Relaxed surfaces of IrN3Ca3 (Cmcm)

Miller indices refer to the conventional cell with roughly a = 8.5 Å, b = 10.4 Å, c = 4.9 Å. A slab's termination, or an adsorbate's site, needn't be the most stable one. Unless it was free, the lattice is the bulk crystal's, which may come from another functional.

A (010) slab (12 Ca, 4 Ir and 12 N atoms), relaxed in r2SCAN:
28
Lattice="4.9481 0 0 0 8.4987 0 0 0 24.2339" pbc="T T F"
Ir 3.711 0 8.031
Ca 1.237 1.954 8.249
Ca 3.711 4.249 8.249
Ca 1.237 6.545 8.249
N 3.711 1.773 8.309
N 1.237 4.249 8.313
N 3.711 6.725 8.309
Ca 1.237 4.249 10.571
N 1.237 1.728 10.747
N 1.237 6.77 10.747
Ca 3.711 1.816 10.754
N 3.711 4.249 10.825
Ca 3.711 6.683 10.754
Ir 1.237 0 11.52
Ir 3.711 4.249 12.714
N 1.237 0 13.409
Ca 1.237 2.433 13.48
N 3.711 2.521 13.487
N 3.711 5.978 13.487
Ca 1.237 6.065 13.48
Ca 3.711 0 13.663
N 3.711 0 15.921
N 1.237 2.476 15.925
N 1.237 6.023 15.925
Ca 1.237 0 15.985
Ca 3.711 2.296 15.985
Ca 3.711 6.203 15.985
Ir 1.237 4.249 16.203
